Relaxed structures from a DFT study of an O vacancy near the interface of HfO2/SiO2 on Si(001)

They can include metastable forms and reference structures, such as a clean host or a free molecule. Learned potentials proposed many of the starting structures, and made any amorphous part.

A reaction's end (H5Hf33O129Si122, charge +1), relaxed in HSE06:
289
Lattice="10.8885 0 0 0 10.8885 0 1.0762 -0.3654 37.9438" pbc="T T T"
O 2.91 2.692 0.139
O 8.419 8.13 0.207
Si 4.085 3.819 0.291
Si 9.583 9.262 0.293
Si 2.093 7.023 0.354
Si 4.172 9.374 0.423
Si 1.656 1.697 0.452
Si 7.31 6.989 0.539
Si 7.572 1.78 0.595
Si 9.243 3.553 0.64
Si 2.898 0.027 1.633
Si 0.335 8.111 1.554
Si 8.564 0.005 1.722
Si 5.734 2.765 1.664
Si 3.095 5.439 1.715
Si 5.705 8.189 1.749
Si 8.388 5.375 1.822
Si 0.169 2.746 1.876
Si 4.336 1.363 2.987
Si 9.866 6.778 3.014
Si 1.603 9.506 3.011
Si 1.627 4.147 3.077
Si 4.411 6.786 3.122
Si 7.107 9.564 3.051
Si 9.848 1.279 3.209
Si 6.986 4.094 3.163
Si 5.698 0.014 4.386
Si 2.991 2.725 4.379
Si 8.409 2.694 4.44
Si 2.985 8.169 4.388
Si 8.471 8.152 4.37
Si 0.285 5.473 4.453
Si 5.705 5.453 4.536
Si 0.32 10.814 4.497
Si 1.665 1.357 5.785
Si 7.041 1.354 5.782
Si 4.309 4.069 5.801
Si 9.792 4.078 5.774
Si 1.635 6.834 5.786
Si 7.119 6.824 5.801
Si 4.35 9.529 5.761
Si 9.794 9.484 5.798
Si 8.419 -0.014 7.109
Si 0.269 2.712 7.126
Si 5.692 2.718 7.133
Si 2.969 5.458 7.134
Si 5.722 8.178 7.133
Si 3.01 0.004 7.152
Si 8.449 5.437 7.157
Si 0.264 8.145 7.16
Si 4.367 1.369 8.516
Si 9.769 1.35 8.47
Si 1.613 4.103 8.482
Si 7.051 4.073 8.489
Si 4.349 6.8 8.486
Si 9.797 6.797 8.529
Si 1.624 9.519 8.49
Si 7.082 9.538 8.496
Si 11.107 -0.033 9.819
Si 8.395 2.696 9.84
Si 3.004 2.773 9.825
Si 3.001 8.171 9.846
Si 5.744 0.014 9.856
Si 5.699 5.434 9.851
Si 11.148 5.43 9.872
Si 8.418 8.167 9.865
Si 1.608 1.371 11.059
Si 9.728 4.078 11.179
Si 1.631 6.812 11.203
Si 7.034 6.81 11.206
Si 4.4 9.53 11.184
Si 7.072 1.35 11.274
Si 4.362 4.096 11.258
Si 9.753 9.528 11.254
Si 3.013 0.08 12.387
Si 11.1 2.645 12.41
Si 5.718 2.719 12.64
Si 3.008 5.507 12.587
Si 8.384 5.458 12.553
Si 5.721 8.174 12.613
Si 11.152 8.162 12.562
Si 8.371 -0.05 12.678
Si 1.564 4.036 13.683
Si 1.71 9.6 13.723
Si 4.319 1.308 13.919
Si 9.82 1.32 13.905
Si 9.768 6.811 13.917
Si 7.051 4.121 13.998
Si 4.292 6.916 14.028
Si 7.037 9.473 14.132
Si 2.65 2.511 15.039
Si 10.969 5.172 15.046
Si 0.594 0.178 15.131
Si 8.759 2.968 15.157
Si 3.316 8.77 15.201
Si 5.132 10.391 15.218
Si 5.889 5.762 15.285
Si 8.267 7.843 15.439
O 1.602 1.381 15.58
O 9.876 4.075 15.652
O 7.093 6.758 15.751
H 0.864 5.789 16.138
O 3.049 3.338 16.382
O 8.186 2.203 16.486
O 11.23 10.242 16.532
H 5.413 -0.075 16.62
O 5.144 5.395 16.69
O 2.525 8.654 16.671
O 8.928 8.111 16.932
Si 1.31 9.361 17.502
Si 2.582 3.398 17.924
O 6.468 3.533 17.896
Si 7.864 2.723 17.977
O 10.041 5.934 17.974
O 1.065 3.999 18.071
Si 5.312 4.641 18.093
Si 9.806 7.524 18.167
O 11.247 8.254 18.203
O 2.655 1.918 18.545
O 9.213 3.497 18.48
O 3.822 4.218 18.604
Si 10.495 4.511 18.616
O 1.972 10.267 18.672
O 7.482 1.5 18.939
O 5.93 5.564 19.278
Si 2.046 0.775 19.481
O 9.035 7.764 19.611
O 11.425 1.273 19.854
O 6.646 10.091 19.959
Si 7.516 0.56 20.23
O 10.691 4.751 20.197
O 9.103 0.26 20.468
O 2.9 0.619 20.842
Si 6.334 5.191 20.795
Si 10.378 1.044 21.031
O 7.777 4.558 21.116
Si 9.172 7.999 21.206
Hf 5.961 8.805 21.257
O 5.228 4.17 21.434
O 6.307 6.664 21.498
O 7.033 1.236 21.61
O 10.302 8.977 21.643
O 3.209 5.787 21.675
Hf 9.684 4.485 21.794
O 10.011 2.428 21.88
O 4.119 8.257 21.913
O 7.804 8.548 22.005
O 9.292 6.59 22.064
O 2.785 3.184 22.165
Si 3.838 4.39 22.188
O 1.519 7.735 22.152
O 11.061 0.314 22.313
Si 2.976 7.213 22.375
O 5.407 10.259 22.555
Hf 3.069 1.07 22.743
O 11.23 4.834 23.147
Hf 0.667 9.268 23.123
Hf 7.53 6.637 23.292
O 2.568 9.992 23.278
Hf 6.532 0.875 23.485
O 4.832 1.946 23.543
O 1.545 1.86 23.738
O 6.42 5.022 23.834
Hf 10.396 1.58 23.914
O 3.798 4.609 23.85
O 8.808 4.888 23.944
O 8.362 2.009 23.99
O 5.839 7.616 24.047
O 3.301 7.223 24.052
Hf 4.415 9.208 24.098
Hf 1.794 3.865 24.172
O 10.592 -0.238 24.716
Hf 10.375 6.065 24.709
O 11.416 7.862 24.662
O 8.671 7.458 24.762
O 6.17 10.183 24.877
Hf 7.462 3.631 25.004
Hf 4.991 5.942 24.984
O 3.661 0.369 25.076
O 10.943 3.093 25.253
O 6.519 1.707 25.504
O 1.319 5.515 25.458
Hf 4.478 2.224 25.67
O 2.657 3.047 25.904
O 5.542 4.037 25.947
Hf 2.108 7.348 26.003
O 3.657 8.806 26.011
O 6.634 6.314 26.336
O 3.706 6.05 26.52
O 8.574 9.79 26.499
O 9.725 6.027 26.594
Hf 6.804 -0.203 26.714
Hf 8.252 7.604 26.75
O 1.402 0.806 26.849
Hf 10.491 10.465 26.762
O 7.931 3.787 26.912
O 1.231 9.15 26.873
Hf 2.975 10.508 26.885
O 9.874 1.486 27.048
Hf 0.875 2.744 27.138
O 4.623 0.968 27.346
O 6.465 8.876 27.551
Hf 6.446 4.95 27.875
O 9.92 7.946 28.024
O 1.885 6.93 28.073
O 7.196 1.173 28.165
O 10.322 3.944 28.213
O 2.159 3.831 28.334
Hf 8.81 2.529 28.368
O 4.826 3.746 28.478
Hf 3.327 5.5 28.49
O 7.958 6.201 28.544
Hf 9.888 5.888 28.727
O 5.156 6.449 28.857
O 2.717 9.752 28.871
O 10.563 10.342 28.857
Hf 11.66 8.526 28.966
Hf 5.521 1.923 29.161
O 0.853 1.88 29.35
O 7.207 3.468 29.399
Hf 5.733 8.373 29.358
O 5.346 10.534 29.636
O 3.652 1.547 29.889
O 10.991 6.95 30.129
Hf 2.271 2.988 30.181
O 9.197 1.893 30.265
O 2.842 5.14 30.403
O 7.318 8.261 30.399
Hf 3.557 10.426 30.489
Hf 10.799 0.497 30.558
O 9.399 4.659 30.791
O 4.385 8.531 30.884
O 11.72 9.36 30.884
O 5.747 2.535 31.233
Hf 7.812 3.22 31.381
O 1.843 0.86 31.613
O 0.918 3.706 31.606
Si 10.44 4.496 31.988
Si 7.607 8.412 31.971
O 3.407 3.439 32.095
O 7.014 4.911 32.134
Hf 11.044 7.909 32.137
O 9.748 0.014 32.208
O 2.436 7.189 32.288
O 9.066 7.859 32.267
Hf 2.269 5.177 32.395
O 7.316 9.923 32.435
Si 4.731 2.624 32.511
O 7.737 1.683 32.607
O 11.133 5.826 32.621
O 6.376 7.523 32.738
O 3.136 9.854 32.696
O 4.158 1.127 32.82
Si 8.325 0.229 32.936
Hf 4.028 8.105 32.908
Si 2.654 0.498 32.987
O 9.744 3.591 33.151
Si 6.536 5.92 33.258
H 5.094 5.745 33.575
O 5.384 3.271 33.85
O 11.246 8.77 33.905
O 1.895 0.735 34.347
O 2.677 5.241 34.312
O 7.514 5.9 34.511
O 8.293 0.1 34.56
Si 10.033 3.417 34.8
O 3.678 7.582 34.767
O 11.553 2.843 35.098
O 3.496 2.468 35.345
O 8.801 2.535 35.31
O 9.48 7.467 35.321
Si 5.114 2.756 35.394
O 9.831 4.899 35.387
Si 2.658 6.452 35.394
Si 10.944 8.183 35.376
O 6.225 1.556 35.52
Si 1.973 1.894 35.497
Si 7.838 1.252 35.599
Si 8.722 6.076 35.575
O 1.177 7.047 35.606
O 5.452 3.774 36.616
O 10.998 9.213 36.644
O 1.901 1.206 36.95
O 3.004 5.876 36.862
O 7.999 6.002 37.012
O 8.189 0.782 37.085
H 10.807 3.588 37.25
H 5.891 9.588 37.156
O 4.168 7.878 37.874

A reaction's end (H5Hf33O129Si122, charge +1), relaxed in HSE06:
289
Lattice="10.8885 0 0 0 10.8885 0 1.0762 -0.3654 37.9438" pbc="T T T"
O 2.899 2.7 0.119
O 8.373 8.113 0.194
Si 4.063 3.835 0.31
Si 9.525 9.253 0.281
Si 1.642 1.71 0.444
Si 2.047 7.042 0.411
Si 4.138 9.379 0.428
Si 7.25 6.979 0.496
Si 7.534 1.785 0.575
Si 9.206 3.559 0.622
Si 2.868 0.037 1.634
Si 0.281 8.13 1.571
Si 8.521 0.007 1.708
Si 5.708 2.769 1.668
Si 3.062 5.442 1.737
Si 5.673 8.188 1.741
Si 8.341 5.38 1.797
Si 0.137 2.754 1.856
Si 4.304 1.371 2.989
Si 9.814 6.779 3.008
Si 1.567 9.522 3.014
Si 7.07 9.566 3.045
Si 1.586 4.147 3.081
Si 4.382 6.796 3.129
Si 9.815 1.284 3.19
Si 6.959 4.102 3.16
Si 5.666 0.018 4.383
Si 2.958 2.73 4.381
Si 8.382 2.699 4.432
Si 0.243 5.48 4.448
Si 2.95 8.179 4.388
Si 8.434 8.159 4.368
Si 5.676 5.459 4.537
Si 0.284 10.828 4.495
Si 1.634 1.364 5.787
Si 7.014 1.359 5.776
Si 4.279 4.075 5.8
Si 9.761 4.081 5.773
Si 1.6 6.839 5.78
Si 7.088 6.831 5.803
Si 4.319 9.536 5.761
Si 9.763 9.49 5.793
Si 8.391 -0.008 7.106
Si 0.241 2.72 7.127
Si 5.666 2.723 7.13
Si 2.939 5.465 7.13
Si 5.692 8.184 7.133
Si 2.981 0.01 7.152
Si 8.421 5.442 7.157
Si 0.235 8.152 7.157
Si 4.341 1.374 8.514
Si 9.743 1.355 8.468
Si 1.588 4.109 8.482
Si 7.025 4.077 8.488
Si 4.321 6.804 8.484
Si 9.772 6.801 8.527
Si 1.597 9.523 8.489
Si 7.055 9.543 8.495
Si 11.082 -0.028 9.817
Si 8.371 2.701 9.839
Si 2.98 2.779 9.824
Si 5.673 5.44 9.848
Si 2.976 8.176 9.845
Si 5.72 0.02 9.856
Si 11.125 5.437 9.872
Si 8.394 8.172 9.864
Si 1.586 1.375 11.057
Si 9.707 4.081 11.179
Si 1.609 6.817 11.203
Si 7.012 6.813 11.205
Si 4.378 9.532 11.184
Si 7.05 1.354 11.273
Si 4.34 4.101 11.258
Si 9.731 9.532 11.252
Si 2.992 0.083 12.384
Si 11.081 2.65 12.411
Si 5.698 2.724 12.64
Si 2.989 5.513 12.587
Si 8.363 5.461 12.553
Si 5.703 8.177 12.613
Si 11.132 8.168 12.562
Si 8.351 -0.045 12.678
Si 1.548 4.038 13.684
Si 1.692 9.604 13.724
Si 4.301 1.309 13.914
Si 9.805 1.321 13.906
Si 9.751 6.814 13.913
Si 7.035 4.122 14.001
Si 4.276 6.918 14.029
Si 7.022 9.476 14.133
Si 2.638 2.515 15.039
Si 10.953 5.175 15.044
Si 0.58 0.182 15.135
Si 8.744 2.968 15.16
Si 3.301 8.773 15.198
Si 5.116 10.395 15.215
Si 5.875 5.765 15.287
Si 8.257 7.845 15.441
O 1.586 1.388 15.578
O 9.86 4.079 15.648
O 7.08 6.763 15.746
H 0.85 5.795 16.134
O 3.05 3.336 16.381
O 8.181 2.2 16.49
O 11.222 10.248 16.537
H 5.394 -0.069 16.616
O 5.138 5.398 16.694
O 2.515 8.658 16.667
O 8.923 8.106 16.932
Si 1.305 9.365 17.505
Si 2.587 3.396 17.924
O 6.472 3.538 17.893
Si 7.866 2.724 17.983
O 10.044 5.932 17.974
O 1.069 3.996 18.063
Si 5.315 4.644 18.097
Si 9.804 7.521 18.168
O 11.242 8.257 18.201
O 2.663 1.916 18.544
O 9.219 3.495 18.475
O 3.826 4.217 18.605
Si 10.501 4.51 18.616
O 1.975 10.268 18.672
O 7.481 1.508 18.951
O 5.94 5.567 19.277
Si 2.059 0.773 19.486
O 9.036 7.761 19.611
O 11.441 1.274 19.863
O 6.66 10.091 19.965
Si 7.529 0.56 20.238
O 10.707 4.746 20.195
O 9.118 0.261 20.458
O 2.919 0.615 20.843
Si 6.36 5.193 20.792
Si 10.389 1.041 21.035
O 7.802 4.554 21.102
Si 9.192 7.996 21.206
Hf 5.985 8.804 21.269
O 5.254 4.17 21.429
O 6.341 6.665 21.495
O 7.056 1.227 21.625
O 10.331 8.969 21.628
O 3.231 5.785 21.664
Hf 9.704 4.479 21.797
O 10.026 2.424 21.884
O 4.142 8.254 21.899
O 7.832 8.551 22.015
O 9.314 6.586 22.062
O 1.544 7.734 22.145
O 2.82 3.177 22.164
Si 3.864 4.39 22.181
O 11.062 0.304 22.318
Si 3.001 7.212 22.366
O 5.421 10.261 22.565
Hf 3.105 1.064 22.746
O 11.258 4.823 23.143
Hf 0.688 9.262 23.12
Hf 7.561 6.637 23.296
O 2.589 9.989 23.279
Hf 6.559 0.864 23.504
O 4.862 1.942 23.561
O 1.572 1.849 23.728
O 3.823 4.615 23.84
O 6.451 5.017 23.824
Hf 10.421 1.569 23.92
O 8.835 4.879 23.942
O 8.388 1.999 23.999
O 3.326 7.226 24.043
O 5.865 7.614 24.04
Hf 4.435 9.205 24.106
Hf 1.826 3.856 24.165
Hf 10.401 6.051 24.712
O 11.44 7.852 24.653
O 10.621 10.645 24.727
O 8.701 7.449 24.768
O 6.199 10.17 24.889
Hf 7.487 3.622 25.007
Hf 5.027 5.934 24.972
O 3.692 0.353 25.085
O 10.976 3.085 25.251
O 6.549 1.693 25.521
O 1.349 5.505 25.451
Hf 4.512 2.205 25.693
O 2.69 3.038 25.898
O 5.569 4.027 25.938
Hf 2.128 7.344 25.988
O 3.683 8.79 26.015
O 6.671 6.292 26.327
O 3.728 6.036 26.493
O 8.601 9.781 26.515
O 9.764 6.016 26.598
Hf 6.822 -0.225 26.735
Hf 8.282 7.59 26.761
Hf 10.515 10.459 26.777
O 1.439 0.798 26.861
O 7.966 3.768 26.91
O 1.253 9.14 26.869
Hf 3.004 10.49 26.898
O 9.915 1.482 27.06
Hf 0.904 2.734 27.131
O 4.663 0.933 27.36
O 6.493 8.845 27.553
Hf 6.486 4.927 27.874
O 9.953 7.933 28.035
O 1.917 6.912 28.055
O 7.232 1.153 28.186
O 10.364 3.932 28.22
O 2.204 3.802 28.333
Hf 8.846 2.515 28.391
Hf 3.359 5.484 28.433
O 4.867 3.695 28.466
O 7.995 6.183 28.537
Hf 9.929 5.88 28.737
O 5.182 6.407 28.827
O 2.741 9.717 28.869
O 10.596 10.334 28.874
Hf 11.697 8.521 28.968
Hf 5.564 1.898 29.185
O 0.914 1.858 29.367
O 7.251 3.476 29.407
Hf 5.759 8.336 29.367
O 5.37 10.471 29.65
O 3.707 1.502 29.916
O 11.06 6.941 30.13
Hf 2.332 2.949 30.173
O 9.256 1.895 30.267
O 2.886 5.147 30.369
O 7.354 8.222 30.382
Hf 3.579 10.357 30.51
Hf 10.847 0.503 30.581
O 9.459 4.694 30.785
O 4.383 8.451 30.877
O 0.892 9.363 30.892
O 5.779 2.553 31.247
Hf 7.832 3.317 31.403
O 1.929 0.838 31.633
O 0.994 3.731 31.578
Si 7.675 8.456 31.944
Si 10.515 4.512 31.972
O 3.443 3.445 32.116
O 6.989 4.964 32.121
Hf 11.118 7.909 32.143
O 9.146 7.912 32.216
O 9.848 0.132 32.284
Hf 2.391 5.227 32.283
O 7.433 10.01 32.289
O 2.46 7.203 32.357
Si 4.781 2.65 32.531
O 7.776 1.762 32.618
O 11.228 5.822 32.619
O 3.274 9.848 32.704
O 6.446 7.666 32.768
Si 8.372 0.302 32.912
O 4.227 1.174 32.922
Hf 4.188 7.991 32.928
Si 2.751 0.471 33.005
O 9.782 3.605 33.113
Si 6.265 5.959 33.192
O 5.386 3.349 33.877
O 11.212 8.782 33.917
O 1.963 0.754 34.352
O 2.634 5.191 34.448
O 8.221 0.107 34.532
O 7.313 5.908 34.474
Si 9.986 3.442 34.767
O 3.599 7.614 34.806
H 2.932 4.366 34.883
O 11.522 2.871 35.09
O 8.78 2.526 35.276
O 3.415 2.685 35.337
O 9.7 4.918 35.33
O 9.366 7.469 35.268
Si 5.105 2.817 35.406
Si 10.833 8.172 35.353
O 6.174 1.588 35.53
Si 1.942 1.92 35.479
Si 8.554 6.085 35.488
Si 2.586 6.556 35.473
Si 7.795 1.261 35.574
O 1.062 7.012 35.585
O 5.429 3.82 36.638
O 10.924 9.192 36.629
O 1.915 1.223 36.925
O 2.918 5.911 36.906
O 7.908 6.021 36.973
O 8.143 0.797 37.064
H 5.844 9.583 37.15
H 10.756 3.605 37.228
O 4.121 7.883 37.898
